Relaxed point defects in Y2Mg7 (R3m)

Each is one defect in a periodic cell, named by the atoms that it adds and removes. Nearby atoms may have rearranged, and its site needn't be the most stable one. Unless it was free, the lattice is the bulk crystal's, which may come from another functional.

One interstitial H atom (HMg14Y4), relaxed in r2SCAN with the lattice free:
19
Lattice="4.9752 2.8724 -10.7662 -4.9752 2.8724 -10.7662 0 0 16.1493" pbc="T T T"
H 0.005 5.739 -20.798
Y 0.005 5.739 -18.652
Mg -1.756 4.723 -16.153
Mg 1.766 4.723 -16.153
Mg 0.005 5.739 -13.744
Mg -1.58 4.824 -10.781
Mg 1.59 4.824 -10.781
Mg 0.005 5.739 -8.171
Mg -1.593 2.813 -8.092
Mg 1.603 2.813 -8.092
Mg 0.005 1.825 -5.398
Y -1.72 4.743 -5.447
Y 1.73 4.743 -5.447
Mg -1.73 2.842 -2.709
Mg 1.74 2.842 -2.709
Y 0.005 1.987 -0.064
Mg -1.637 2.946 2.674
Mg 1.647 2.946 2.674
Mg 0.005 2.028 5.38
